Relaxed structures: P63/mmc Cr2AlC(0001) on I4/m Ti5Se4(110)

20 cells of Cr2AlC(0001) on 6 of Ti5Se4(110), with [7-5-20] along [001]; the film is strained by +3.9% and −0.5% in the plane and −1.4% along its normal. The learned potential PET-MAD placed the film on the substrate, for up to three pairs of terminations. DFT then relaxed up to 6 Å on each side of the interface, with the rest of the substrate held and the rest of the film rigid, and the same atoms of each slab alone.

The interface (40 Al, 40 C, 80 Cr, 48 Se and 60 Ti atoms), relaxed in r2SCAN+rVV10:
268
Lattice="-10.4541 0 0 3.4847 -13.6585 0 0 0 38.4" pbc="T T F"
Se -6.971 -12.202 7.294
Se -3.486 -12.202 7.294
Se -0.001 -12.202 7.294
Se -8.713 -5.372 7.294
Se -5.228 -5.372 7.294
Se -1.743 -5.372 7.294
Ti -6.971 -7.237 7.598
Ti -3.487 -7.237 7.598
Ti -0.002 -7.237 7.598
Ti -8.714 -0.408 7.598
Ti -5.229 -0.408 7.598
Ti -1.744 -0.408 7.598
Se -5.228 -9.071 8.041
Se -1.743 -9.071 8.041
Se 1.742 -9.071 8.041
Se -6.97 -2.242 8.041
Se -3.485 -2.242 8.041
Se -0.001 -2.242 8.041
Ti -5.227 -11.413 9.066
Ti -1.742 -11.413 9.066
Ti 1.742 -11.413 9.066
Ti -6.97 -4.584 9.066
Ti -3.485 -4.584 9.066
Ti 0 -4.584 9.066
Ti -6.968 -13.646 9.57
Ti -3.484 -13.646 9.57
Ti 0.001 -13.646 9.57
Ti -8.711 -6.817 9.57
Ti -5.226 -6.817 9.57
Ti -1.741 -6.817 9.57
Ti -6.97 -9.019 9.975
Ti -3.485 -9.019 9.975
Ti 0 -9.019 9.975
Ti -8.712 -2.189 9.975
Ti -5.227 -2.189 9.975
Ti -1.743 -2.189 9.975
Se -6.971 -11.386 10.995
Se -3.486 -11.386 10.995
Se -0.001 -11.386 10.995
Se -8.713 -4.556 10.995
Se -5.228 -4.556 10.995
Se -1.744 -4.556 10.995
Ti -5.227 -13.212 11.729
Ti -1.742 -13.212 11.729
Ti 1.742 -13.212 11.729
Ti -6.969 -6.383 11.729
Ti -3.485 -6.383 11.729
Ti 0 -6.383 11.729
Se -5.227 -8.299 11.784
Se -1.742 -8.299 11.784
Se 1.742 -8.299 11.784
Se -6.969 -1.47 11.784
Se -3.485 -1.47 11.784
Se 0 -1.47 11.784
Se -5.215 -12.189 14.139
Se -1.734 -12.182 14.118
Se 1.761 -12.178 14.107
Se -7.011 -5.385 14.104
Se -3.499 -5.379 14.093
Se -0.007 -5.398 14.12
Ti -6.968 -0.44 14.132
Ti -3.476 -0.438 14.123
Ti -5.249 -7.295 14.157
Ti -1.761 -7.304 14.157
Ti 1.723 -7.308 14.165
Ti 0.029 -0.442 14.154
Se -8.698 -2.263 14.84
Se -5.268 -2.257 14.795
Se -1.696 -2.264 14.805
Se -6.985 -9.104 14.882
Se -3.507 -9.111 14.862
Se -0.004 -9.087 14.896
Ti -5.277 -4.629 15.864
Ti -1.741 -4.64 15.886
Ti -6.929 -11.463 15.974
Ti -3.487 -11.47 15.989
Ti 0.026 -11.455 15.963
Ti -8.761 -4.646 15.959
Ti 1.785 -13.652 16.315
Ti -3.531 -6.85 16.333
Ti -5.199 -0.006 16.324
Ti -6.969 -6.85 16.358
Ti -0.064 -6.833 16.394
Ti -8.683 -0.023 16.379
Ti -3.493 -2.254 16.605
Ti 0.049 -2.286 16.727
Ti -5.249 -9.127 16.77
Ti -1.769 -9.079 16.754
Ti 1.751 -9.06 16.797
Ti -6.986 -2.267 16.764
Se -3.521 -4.532 17.731
Se -6.977 -4.603 17.834
Se -1.714 -11.411 17.903
Se 1.738 -11.43 17.89
Se -5.194 -11.468 17.967
Se -0.081 -4.573 17.972
Se -5.16 -1.646 18.441
Se -1.791 -1.619 18.357
Ti -0.026 -13.286 18.52
Se -3.538 -8.353 18.529
Ti -5.14 -6.316 18.545
Ti -3.315 -13.261 18.559
Ti 3.331 -13.289 18.648
Se -6.99 -8.263 18.614
Se -0.069 -8.299 18.624
Ti -1.879 -6.371 18.59
Ti -8.71 -6.34 18.631
Se -8.617 -1.474 18.62
Cr -1.933 -11.859 20.573
Cr -4.792 -11.243 20.616
Cr -4.051 -3.687 20.626
Cr 0.881 -12.515 20.73
Cr 0.143 -9.725 20.749
Cr -2.654 -9.053 20.691
Cr -5.476 -8.385 20.665
Cr -0.538 -7.098 20.74
Cr -3.35 -6.409 20.72
Cr -6.169 -5.721 20.719
Cr -1.23 -4.397 20.652
Cr -6.867 -2.93 20.703
Cr -1.939 -1.531 20.707
Cr -4.794 -0.89 20.677
Cr -7.55 -10.51 20.755
Cr -8.198 -7.727 20.77
Cr -8.931 -5.05 20.753
Cr -9.601 -2.197 20.765
Cr -7.628 -0.257 20.771
Cr -6.865 -13.195 20.927
C -1.491 -10.242 21.638
C -4.285 -9.591 21.606
C -2.873 -4.79 21.645
C -5.674 -4.095 21.647
C -3.588 -2.071 21.626
C -0.794 -12.962 21.674
C -3.578 -12.295 21.658
C 1.285 -10.904 21.743
C -4.996 -6.833 21.748
C -0.096 -5.477 21.724
C -8.46 -3.403 21.724
C -0.793 -2.745 21.664
C -6.394 -1.374 21.729
C -6.352 -11.585 21.784
C -7.043 -8.913 21.75
C 0.637 -8.203 21.799
C -2.192 -7.525 21.77
C -7.779 -6.149 21.795
C -1.522 -0.009 21.836
C -9.188 -0.699 21.896
Cr -2.417 -13.418 22.741
Cr -0.361 -11.382 22.749
Cr -3.112 -10.712 22.688
Cr -2.426 -3.202 22.707
Cr -5.191 -2.515 22.735
Cr -5.16 -12.707 22.832
Cr -5.853 -10.012 22.766
Cr 1.78 -9.351 22.825
Cr -1.037 -8.674 22.797
Cr -3.83 -8 22.77
Cr -6.584 -7.304 22.8
Cr 1.059 -6.599 22.83
Cr -1.724 -5.914 22.778
Cr -4.509 -5.213 22.755
Cr -7.299 -4.533 22.784
Cr 0.346 -3.861 22.771
Cr -7.99 -1.852 22.846
Cr -3.165 -0.481 22.765
Cr 2.432 -12.026 22.862
Cr -0.378 -1.193 22.859
Al -1.94 -11.843 24.834
Al -2.636 -9.138 24.842
Al -3.328 -6.389 24.838
Al -6.101 -5.699 24.85
Al -1.24 -4.329 24.842
Al -4.011 -3.654 24.834
Al -4.735 -0.926 24.84
Al -6.805 -13.218 24.871
Al 0.821 -12.548 24.852
Al -4.686 -11.141 24.858
Al -7.474 -10.471 24.874
Al 0.164 -9.822 24.857
Al -5.41 -8.435 24.861
Al -8.2 -7.749 24.87
Al -0.549 -7.072 24.86
Al -8.898 -5.007 24.856
Al -6.781 -2.982 24.861
Al -9.604 -2.312 24.873
Al -1.976 -1.627 24.856
Al -7.481 -0.231 24.862
Cr -2.421 -13.435 26.917
Cr -5.209 -12.752 26.917
Cr 2.458 -12.069 26.917
Cr -0.33 -11.386 26.917
Cr -3.118 -10.703 26.917
Cr -5.906 -10.021 26.917
Cr 1.761 -9.338 26.917
Cr -1.027 -8.655 26.917
Cr -3.815 -7.972 26.917
Cr -6.603 -7.289 26.917
Cr 1.064 -6.606 26.917
Cr -1.724 -5.923 26.917
Cr -4.512 -5.24 26.917
Cr -7.3 -4.557 26.917
Cr 0.367 -3.874 26.917
Cr -2.421 -3.191 26.917
Cr -5.209 -2.508 26.917
Cr -7.996 -1.825 26.917
Cr -0.33 -1.143 26.917
Cr -3.118 -0.46 26.917
C -0.804 -12.976 27.982
C -3.592 -12.293 27.982
C -6.38 -11.61 27.982
C 1.287 -10.927 27.982
C -1.501 -10.244 27.982
C -4.289 -9.561 27.982
C -7.076 -8.878 27.982
C 0.59 -8.195 27.982
C -2.198 -7.512 27.982
C -4.986 -6.829 27.982
C -7.773 -6.146 27.982
C -0.107 -5.463 27.982
C -2.895 -4.781 27.982
C -5.683 -4.098 27.982
C -8.47 -3.415 27.982
C -0.804 -2.732 27.982
C -3.592 -2.049 27.982
C -6.38 -1.366 27.982
C -9.167 -0.683 27.982
C -1.501 0 27.982
Cr -6.851 -13.201 29.02
Cr 0.815 -12.518 29.02
Cr -1.973 -11.835 29.02
Cr -4.761 -11.152 29.02
Cr -7.548 -10.47 29.02
Cr 0.118 -9.787 29.02
Cr -2.67 -9.104 29.02
Cr -5.457 -8.421 29.02
Cr -8.245 -7.738 29.02
Cr -0.579 -7.055 29.02
Cr -3.367 -6.372 29.02
Cr -6.154 -5.689 29.02
Cr -8.942 -5.006 29.02
Cr -1.276 -4.323 29.02
Cr -4.064 -3.64 29.02
Cr -6.851 -2.957 29.02
Cr -9.639 -2.275 29.02
Cr -1.973 -1.592 29.02
Cr -4.761 -0.909 29.02
Cr -7.548 -0.226 29.02
Al -2.439 -13.424 31.168
Al -5.227 -12.741 31.168
Al 2.44 -12.058 31.168
Al -0.348 -11.375 31.168
Al -3.136 -10.693 31.168
Al -5.924 -10.01 31.168
Al 1.743 -9.327 31.168
Al -1.045 -8.644 31.168
Al -3.833 -7.961 31.168
Al -6.621 -7.278 31.168
Al 1.046 -6.595 31.168
Al -1.742 -5.912 31.168
Al -4.53 -5.229 31.168
Al -7.318 -4.546 31.168
Al 0.349 -3.863 31.168
Al -2.439 -3.18 31.168
Al -5.227 -2.497 31.168
Al -8.014 -1.815 31.168
Al -0.348 -1.131 31.168
Al -3.136 -0.449 31.168

The strained slab of P63/mmc Cr2AlC(0001) alone (40 Al, 40 C and 80 Cr atoms), relaxed in r2SCAN+rVV10:
160
Lattice="-10.4541 0 0 3.4847 -13.6585 0 0 0 24" pbc="T T F"
Cr -6.849 -13.188 6.793
Cr 0.817 -12.505 6.793
Cr -1.97 -11.822 6.793
Cr -4.758 -11.139 6.793
Cr -7.545 -10.456 6.793
Cr 0.121 -9.773 6.793
Cr -2.667 -9.09 6.793
Cr -5.455 -8.408 6.793
Cr -8.243 -7.725 6.793
Cr -0.576 -7.042 6.793
Cr -3.364 -6.359 6.793
Cr -6.152 -5.676 6.793
Cr -8.94 -4.993 6.793
Cr -1.273 -4.31 6.793
Cr -4.061 -3.627 6.793
Cr -6.849 -2.944 6.793
Cr -9.637 -2.261 6.793
Cr -1.97 -1.578 6.793
Cr -4.758 -0.896 6.794
Cr -7.546 -0.213 6.794
C 1.982 -13.645 7.777
C -0.806 -12.962 7.777
C -3.593 -12.279 7.778
C -6.38 -11.596 7.778
C 1.286 -10.913 7.777
C -1.502 -10.23 7.777
C -4.29 -9.547 7.777
C -7.078 -8.864 7.778
C 0.589 -8.181 7.777
C -2.199 -7.498 7.778
C -4.987 -6.816 7.777
C -7.775 -6.133 7.777
C -0.108 -5.45 7.777
C -2.896 -4.767 7.778
C -5.684 -4.084 7.777
C -8.472 -3.401 7.777
C -0.805 -2.718 7.777
C -3.593 -2.035 7.777
C -6.381 -1.352 7.778
C -9.169 -0.669 7.777
Cr -0.346 -11.368 8.85
Cr -3.831 -7.953 8.85
Cr -2.437 -13.417 8.851
Cr -5.225 -12.734 8.851
Cr 2.442 -12.051 8.85
Cr -3.134 -10.685 8.85
Cr -5.921 -10.002 8.85
Cr 1.744 -9.319 8.851
Cr -1.043 -8.636 8.851
Cr -6.619 -7.27 8.851
Cr 1.048 -6.587 8.851
Cr -1.74 -5.904 8.851
Cr -4.528 -5.221 8.85
Cr -7.316 -4.538 8.85
Cr 0.351 -3.856 8.851
Cr -2.437 -3.173 8.85
Cr -5.225 -2.49 8.851
Cr -8.013 -1.807 8.85
Cr -0.346 -1.124 8.85
Cr -3.134 -0.441 8.85
Al -6.818 -13.202 10.919
Al 0.849 -12.519 10.919
Al -1.939 -11.836 10.919
Al -4.727 -11.153 10.919
Al -7.515 -10.47 10.919
Al 0.152 -9.787 10.919
Al -2.636 -9.104 10.919
Al -5.424 -8.421 10.919
Al -8.212 -7.738 10.919
Al -0.545 -7.056 10.919
Al -3.333 -6.373 10.919
Al -6.121 -5.689 10.919
Al -8.909 -5.007 10.919
Al -1.242 -4.324 10.919
Al -4.03 -3.641 10.919
Al -6.818 -2.958 10.919
Al -9.605 -2.275 10.92
Al -1.939 -1.592 10.919
Al -4.727 -0.909 10.919
Al -7.515 -0.226 10.919
Cr -2.426 -13.422 12.985
Cr -5.214 -12.739 12.985
Cr 2.452 -12.056 12.985
Cr -0.335 -11.373 12.985
Cr -3.123 -10.69 12.985
Cr -5.911 -10.007 12.985
Cr 1.755 -9.324 12.985
Cr -1.032 -8.641 12.985
Cr -3.82 -7.958 12.985
Cr -6.608 -7.275 12.985
Cr 1.058 -6.592 12.985
Cr -1.729 -5.909 12.985
Cr -4.517 -5.226 12.985
Cr -7.305 -4.543 12.985
Cr 0.361 -3.861 12.985
Cr -2.426 -3.178 12.985
Cr -5.214 -2.495 12.985
Cr -8.002 -1.812 12.985
Cr -0.336 -1.129 12.985
Cr -3.123 -0.446 12.985
C 1.978 -13.645 14.049
C -0.809 -12.962 14.049
C -3.597 -12.279 14.049
C -6.385 -11.596 14.049
C 1.282 -10.913 14.049
C -1.506 -10.23 14.049
C -4.294 -9.547 14.049
C -7.082 -8.865 14.049
C 0.584 -8.182 14.049
C -2.203 -7.499 14.049
C -4.991 -6.816 14.049
C -7.779 -6.133 14.049
C -0.112 -5.45 14.049
C -2.9 -4.767 14.049
C -5.688 -4.084 14.049
C -8.476 -3.401 14.049
C -0.809 -2.718 14.049
C -3.597 -2.035 14.049
C -6.385 -1.352 14.049
C -9.173 -0.669 14.049
Cr -6.857 -13.188 15.087
Cr 0.81 -12.505 15.087
Cr -1.978 -11.822 15.087
Cr -4.766 -11.139 15.087
Cr -7.554 -10.456 15.087
Cr 0.113 -9.773 15.087
Cr -2.675 -9.09 15.087
Cr -5.463 -8.407 15.087
Cr -8.251 -7.724 15.087
Cr -0.584 -7.041 15.087
Cr -3.372 -6.358 15.087
Cr -6.16 -5.676 15.087
Cr -8.947 -4.993 15.087
Cr -1.281 -4.31 15.087
Cr -4.069 -3.627 15.087
Cr -6.857 -2.944 15.087
Cr -9.645 -2.261 15.087
Cr -1.978 -1.578 15.087
Cr -4.766 -0.895 15.087
Cr -7.554 -0.212 15.087
Al -2.444 -13.411 17.235
Al -5.232 -12.728 17.235
Al 2.434 -12.045 17.235
Al -0.354 -11.362 17.235
Al -3.141 -10.679 17.235
Al -5.929 -9.996 17.235
Al 1.737 -9.313 17.235
Al -1.05 -8.63 17.235
Al -3.838 -7.947 17.235
Al -6.626 -7.264 17.235
Al 1.04 -6.581 17.235
Al -1.748 -5.898 17.235
Al -4.535 -5.215 17.235
Al -7.323 -4.533 17.235
Al 0.343 -3.85 17.235
Al -2.444 -3.167 17.235
Al -5.232 -2.484 17.235
Al -8.02 -1.801 17.235
Al -0.354 -1.118 17.235
Al -3.141 -0.435 17.235

The interface (40 Al, 40 C, 80 Cr, 48 Se and 60 Ti atoms), relaxed in r2SCAN+rVV10:
268
Lattice="-10.4541 0 0 3.4847 -13.6585 0 0 0 38.4" pbc="T T F"
Se -6.971 -12.202 7.14
Se -3.486 -12.202 7.14
Se -0.001 -12.202 7.14
Se -8.713 -5.372 7.14
Se -5.228 -5.372 7.14
Se -1.743 -5.372 7.14
Ti -6.971 -7.237 7.444
Ti -3.487 -7.237 7.444
Ti -0.002 -7.237 7.444
Ti -8.714 -0.408 7.444
Ti -5.229 -0.408 7.444
Ti -1.744 -0.408 7.444
Se -5.228 -9.071 7.887
Se -1.743 -9.071 7.887
Se 1.742 -9.071 7.887
Se -6.97 -2.242 7.887
Se -3.485 -2.242 7.887
Se -0.001 -2.242 7.887
Ti -5.227 -11.413 8.912
Ti -1.742 -11.413 8.912
Ti 1.742 -11.413 8.912
Ti -6.97 -4.584 8.912
Ti -3.485 -4.584 8.912
Ti 0 -4.584 8.912
Ti -6.968 -13.646 9.417
Ti -3.484 -13.646 9.417
Ti 0.001 -13.646 9.417
Ti -8.711 -6.817 9.417
Ti -5.226 -6.817 9.417
Ti -1.741 -6.817 9.417
Ti -6.97 -9.019 9.821
Ti -3.485 -9.019 9.821
Ti 0 -9.019 9.821
Ti -8.712 -2.189 9.821
Ti -5.227 -2.189 9.821
Ti -1.743 -2.189 9.821
Se -6.971 -11.386 10.841
Se -3.486 -11.386 10.841
Se -0.001 -11.386 10.841
Se -8.713 -4.556 10.841
Se -5.228 -4.556 10.841
Se -1.744 -4.556 10.841
Ti -5.227 -13.212 11.575
Ti -1.742 -13.212 11.575
Ti 1.742 -13.212 11.575
Se -5.227 -8.299 11.63
Se -1.742 -8.299 11.63
Se 1.742 -8.299 11.63
Ti -6.969 -6.383 11.575
Ti -3.485 -6.383 11.575
Ti 0 -6.383 11.575
Se -6.969 -1.47 11.63
Se -3.485 -1.47 11.63
Se 0 -1.47 11.63
Se -1.72 -12.189 13.944
Se -6.986 -5.381 13.938
Se -3.477 -5.375 13.932
Se -0.004 -5.385 13.948
Se -5.22 -12.201 13.963
Se 1.765 -12.204 13.961
Ti -5.235 -7.288 14.011
Ti -1.744 -7.293 14.007
Ti 1.734 -7.299 14.009
Ti -6.953 -0.451 14.001
Ti 0.016 -0.46 14.006
Ti -3.466 -0.446 13.99
Se -6.995 -9.101 14.728
Se -3.489 -9.086 14.721
Se 0.009 -9.1 14.735
Se -8.707 -2.271 14.7
Se -5.197 -2.257 14.668
Se -1.715 -2.256 14.698
Ti -5.226 -4.648 15.704
Ti -1.736 -4.623 15.749
Ti -6.966 -11.485 15.801
Ti -3.452 -11.46 15.753
Ti 0.042 -11.482 15.786
Ti -8.755 -4.657 15.764
Ti -6.977 -6.837 16.202
Ti -3.499 -6.821 16.206
Ti -0.032 -6.838 16.219
Ti -8.665 -0.028 16.226
Ti -5.238 -0.011 16.19
Ti -1.687 -0.019 16.215
Ti -5.259 -9.055 16.613
Ti -1.731 -9.044 16.615
Ti 0.022 -2.26 16.613
Ti -6.919 -2.235 16.556
Ti -3.47 -2.199 16.578
Ti 1.725 -9.071 16.664
Se -5.162 -11.415 17.639
Se -1.719 -11.402 17.648
Se -6.949 -4.547 17.567
Se -3.525 -4.53 17.599
Se 1.773 -11.47 17.723
Se -0.042 -4.614 17.692
Ti -0.101 -13.212 18.443
Se -3.529 -8.373 18.374
Se -6.973 -8.341 18.425
Se -8.622 -1.612 18.405
Se -5.202 -1.617 18.399
Se -1.7 -1.433 18.436
Ti -3.392 -13.22 18.498
Se -0.038 -8.248 18.482
Ti -5.301 -6.305 18.526
Ti -1.974 -6.315 18.506
Ti -8.601 -6.23 18.536
Ti -6.705 -13.237 18.552
Al -3.88 -5.65 20.811
Al -6.729 -5.072 20.787
Al -5.274 -0.109 20.839
Al -4.701 -13.129 20.898
Al 0.199 -11.874 20.892
Al -2.675 -11.278 20.87
Al -0.418 -9.068 20.941
Al -3.219 -8.352 20.914
Al -6.023 -7.694 20.924
Al 1.029 -4.427 20.87
Al -1.834 -3.763 20.878
Al -4.733 -3.051 20.908
Al -7.499 -2.324 20.927
Al 0.179 -1.476 20.934
Al -2.606 -0.801 20.906
Al 3.021 -12.484 21.002
Al -5.411 -10.52 20.993
Al 2.437 -9.767 21.008
Al 1.644 -7.034 21.029
Al -1.083 -6.333 20.973
Cr 0.751 -10.252 22.921
Cr -2.06 -9.572 22.885
Cr -4.841 -8.883 22.926
Cr -3.464 -4.115 22.923
Cr -6.272 -3.433 22.937
Cr -9.041 -2.722 22.921
Cr -1.378 -2.045 22.88
Cr -4.185 -1.371 22.889
Cr -6.96 -0.675 22.909
Cr -6.241 -13.64 23.007
Cr 1.426 -12.963 22.97
Cr -1.376 -12.286 22.955
Cr -4.188 -11.614 22.987
Cr -6.942 -10.929 23.033
Cr -7.609 -8.195 22.967
Cr 0.037 -7.518 22.957
Cr -2.776 -6.82 22.957
Cr -5.552 -6.132 22.975
Cr -8.31 -5.458 23.007
Cr -0.64 -4.783 22.955
C -3.004 -2.507 23.941
C -0.216 -13.44 23.979
C -2.993 -12.749 23.996
C 1.882 -11.383 24.032
C -0.899 -10.699 23.972
C -3.683 -10.018 23.984
C -6.462 -9.331 24.028
C 1.196 -8.659 23.998
C -1.599 -7.975 23.973
C -4.381 -7.285 23.995
C -7.156 -6.601 24.028
C 0.508 -5.919 24.015
C -2.283 -5.231 23.992
C -5.079 -4.548 24
C -7.879 -3.86 24.01
C -0.213 -3.18 23.969
C -5.791 -1.828 23.957
C -8.568 -1.145 23.994
C -0.912 -0.467 23.996
C -5.78 -12.066 24.066
Cr 0.255 -11.839 25.043
Cr -2.52 -11.147 25.04
Cr -0.44 -9.118 25.028
Cr -3.208 -8.433 25.028
Cr -1.126 -6.378 25.041
Cr -3.907 -5.687 25.045
Cr -1.834 -3.632 25.023
Cr -4.619 -2.953 25.022
Cr -7.404 -2.271 25.034
Cr 0.246 -1.609 25.039
Cr -2.541 -0.931 25.018
Cr -5.316 -0.245 25.023
Cr -4.597 -13.221 25.061
Cr 3.037 -12.538 25.082
Cr -5.3 -10.461 25.076
Cr 2.344 -9.784 25.07
Cr -5.989 -7.744 25.055
Cr 1.661 -7.069 25.059
Cr -6.695 -4.998 25.066
Cr 0.956 -4.312 25.054
Al 1.448 -12.986 27.11
Al -1.34 -12.304 27.11
Al -4.128 -11.621 27.11
Al -6.915 -10.938 27.11
Al 0.751 -10.255 27.11
Al -2.037 -9.572 27.11
Al -4.824 -8.889 27.11
Al -7.612 -8.206 27.11
Al 0.054 -7.523 27.11
Al -2.734 -6.84 27.11
Al -5.521 -6.157 27.11
Al -8.309 -5.474 27.11
Al -0.643 -4.791 27.11
Al -3.43 -4.108 27.11
Al -6.218 -3.425 27.11
Al -9.006 -2.743 27.11
Al -1.34 -2.06 27.11
Al -4.127 -1.377 27.11
Al -6.915 -0.694 27.11
Al -9.703 -0.011 27.11
Cr -4.61 -13.21 29.191
Cr 3.057 -12.527 29.191
Cr 0.269 -11.844 29.191
Cr -2.519 -11.161 29.191
Cr -5.307 -10.478 29.191
Cr 2.36 -9.795 29.191
Cr -0.428 -9.113 29.191
Cr -3.216 -8.43 29.191
Cr -6.004 -7.747 29.191
Cr 1.663 -7.064 29.191
Cr -1.125 -6.381 29.191
Cr -3.913 -5.698 29.191
Cr -6.701 -5.015 29.191
Cr 0.966 -4.332 29.191
Cr -1.822 -3.649 29.191
Cr -4.61 -2.966 29.191
Cr -7.397 -2.283 29.191
Cr 0.269 -1.6 29.191
Cr -2.519 -0.917 29.191
Cr -5.307 -0.234 29.191
C -0.201 -13.434 30.272
C -2.989 -12.752 30.272
C -5.776 -12.069 30.272
C 1.89 -11.386 30.272
C -0.898 -10.703 30.272
C -3.685 -10.02 30.272
C -6.473 -9.337 30.272
C 1.193 -8.654 30.272
C -1.595 -7.971 30.272
C -4.382 -7.288 30.272
C -7.17 -6.605 30.272
C 0.496 -5.922 30.272
C -2.292 -5.239 30.272
C -5.079 -4.556 30.272
C -7.867 -3.874 30.272
C -0.201 -3.191 30.272
C -2.989 -2.508 30.272
C -5.776 -1.825 30.272
C -8.564 -1.142 30.272
C -0.898 -0.459 30.272
Cr 1.413 -12.974 31.247
Cr -1.375 -12.292 31.247
Cr -4.162 -11.608 31.247
Cr -6.95 -10.926 31.247
Cr 0.716 -10.243 31.247
Cr -2.072 -9.56 31.247
Cr -4.859 -8.877 31.247
Cr -7.647 -8.194 31.247
Cr 0.019 -7.511 31.247
Cr -2.769 -6.828 31.247
Cr -5.556 -6.145 31.247
Cr -8.344 -5.462 31.247
Cr -0.678 -4.779 31.247
Cr -3.466 -4.096 31.247
Cr -6.253 -3.413 31.247
Cr -9.041 -2.731 31.247
Cr -1.375 -2.048 31.247
Cr -4.162 -1.365 31.247
Cr -6.95 -0.682 31.247
Cr -9.738 0.001 31.247

The strained slab of P63/mmc Cr2AlC(0001) alone (40 Al, 40 C and 80 Cr atoms), relaxed in r2SCAN+rVV10:
160
Lattice="-10.4541 0 0 3.4847 -13.6585 0 0 0 24" pbc="T T F"
Al -4.617 -13.223 6.868
Al 3.054 -12.539 6.871
Al 0.269 -11.855 6.87
Al -2.53 -11.175 6.864
Al -5.314 -10.492 6.869
Al 2.357 -9.807 6.871
Al -0.428 -9.124 6.87
Al -3.227 -8.443 6.864
Al -6.01 -7.759 6.868
Al 1.66 -7.075 6.871
Al -1.124 -6.392 6.87
Al -3.923 -5.711 6.864
Al -6.708 -5.028 6.869
Al 0.963 -4.344 6.871
Al -1.821 -3.66 6.87
Al -4.62 -2.98 6.864
Al -7.405 -2.296 6.869
Al 0.266 -1.612 6.871
Al -2.518 -0.928 6.87
Al -5.317 -0.248 6.864
Cr 1.438 -12.997 8.935
Cr -1.351 -12.315 8.929
Cr -4.14 -11.632 8.932
Cr -6.927 -10.949 8.935
Cr 0.741 -10.265 8.935
Cr -2.048 -9.583 8.929
Cr -4.837 -8.9 8.932
Cr -7.624 -8.218 8.935
Cr 0.044 -7.534 8.935
Cr -2.744 -6.851 8.929
Cr -5.534 -6.168 8.932
Cr -8.321 -5.486 8.935
Cr -0.653 -4.802 8.935
Cr -3.442 -4.119 8.929
Cr -6.231 -3.437 8.932
Cr -9.018 -2.754 8.935
Cr -1.35 -2.07 8.935
Cr -4.138 -1.388 8.929
Cr -6.928 -0.705 8.932
Cr -9.715 -0.023 8.935
C -0.186 -13.454 9.98
C -2.973 -12.772 9.98
C -5.761 -12.089 9.984
C 1.905 -11.406 9.984
C -0.883 -10.723 9.98
C -3.67 -10.04 9.98
C -6.458 -9.357 9.983
C 1.208 -8.675 9.984
C -1.58 -7.991 9.98
C -4.367 -7.308 9.98
C -7.155 -6.626 9.983
C 0.511 -5.943 9.984
C -2.277 -5.259 9.98
C -5.064 -4.577 9.98
C -7.852 -3.894 9.984
C -0.186 -3.211 9.984
C -2.974 -2.527 9.98
C -5.761 -1.845 9.98
C -8.549 -1.162 9.983
C -0.883 -0.48 9.984
Cr -4.596 -13.228 11.033
Cr 3.07 -12.547 11.035
Cr 0.28 -11.863 11.033
Cr -2.506 -11.18 11.031
Cr -5.293 -10.496 11.033
Cr 2.372 -9.815 11.035
Cr -0.417 -9.131 11.033
Cr -3.203 -8.448 11.031
Cr -5.99 -7.765 11.033
Cr 1.676 -7.083 11.035
Cr -1.114 -6.399 11.033
Cr -3.9 -5.717 11.031
Cr -6.687 -5.033 11.033
Cr 0.979 -4.351 11.035
Cr -1.811 -3.668 11.033
Cr -4.597 -2.985 11.031
Cr -7.384 -2.301 11.033
Cr 0.282 -1.62 11.035
Cr -2.508 -0.936 11.033
Cr -5.293 -0.253 11.031
Al 1.465 -13.009 13.097
Al -1.323 -12.326 13.097
Al -4.11 -11.643 13.097
Al -6.898 -10.96 13.097
Al 0.768 -10.277 13.097
Al -2.02 -9.595 13.097
Al -4.807 -8.912 13.097
Al -7.595 -8.229 13.097
Al 0.071 -7.546 13.097
Al -2.717 -6.863 13.097
Al -5.504 -6.18 13.097
Al -8.292 -5.497 13.097
Al -0.626 -4.814 13.097
Al -3.414 -4.131 13.097
Al -6.201 -3.448 13.097
Al -8.989 -2.765 13.097
Al -1.323 -2.082 13.097
Al -4.11 -1.399 13.097
Al -6.898 -0.717 13.097
Al -9.686 -0.034 13.097
Cr -4.593 -13.233 15.179
Cr 3.074 -12.55 15.179
Cr 0.286 -11.867 15.179
Cr -2.502 -11.184 15.179
Cr -5.29 -10.501 15.179
Cr 2.377 -9.818 15.179
Cr -0.411 -9.135 15.179
Cr -3.199 -8.452 15.179
Cr -5.987 -7.769 15.179
Cr 1.68 -7.086 15.179
Cr -1.108 -6.404 15.179
Cr -3.896 -5.721 15.179
Cr -6.684 -5.038 15.179
Cr 0.983 -4.355 15.179
Cr -1.805 -3.672 15.179
Cr -4.593 -2.989 15.179
Cr -7.38 -2.306 15.179
Cr 0.286 -1.623 15.179
Cr -2.502 -0.94 15.179
Cr -5.29 -0.257 15.179
C -0.184 -13.457 16.259
C -2.972 -12.774 16.259
C -5.759 -12.091 16.259
C 1.907 -11.408 16.259
C -0.881 -10.725 16.259
C -3.668 -10.043 16.259
C -6.456 -9.36 16.259
C 1.21 -8.677 16.259
C -1.578 -7.994 16.259
C -4.365 -7.311 16.259
C -7.153 -6.628 16.259
C 0.513 -5.945 16.259
C -2.275 -5.262 16.259
C -5.062 -4.579 16.259
C -7.85 -3.896 16.259
C -0.184 -3.213 16.259
C -2.972 -2.53 16.259
C -5.759 -1.847 16.259
C -8.547 -1.165 16.259
C -0.881 -0.482 16.259
Cr 1.43 -12.997 17.235
Cr -1.358 -12.314 17.235
Cr -4.145 -11.631 17.235
Cr -6.933 -10.948 17.235
Cr 0.733 -10.265 17.235
Cr -2.055 -9.582 17.235
Cr -4.842 -8.899 17.235
Cr -7.63 -8.217 17.235
Cr 0.036 -7.534 17.235
Cr -2.752 -6.851 17.235
Cr -5.539 -6.168 17.235
Cr -8.327 -5.485 17.235
Cr -0.661 -4.802 17.235
Cr -3.448 -4.119 17.235
Cr -6.236 -3.436 17.235
Cr -9.024 -2.753 17.235
Cr -1.358 -2.07 17.235
Cr -4.145 -1.387 17.235
Cr -6.933 -0.704 17.235
Cr -9.721 -0.022 17.235
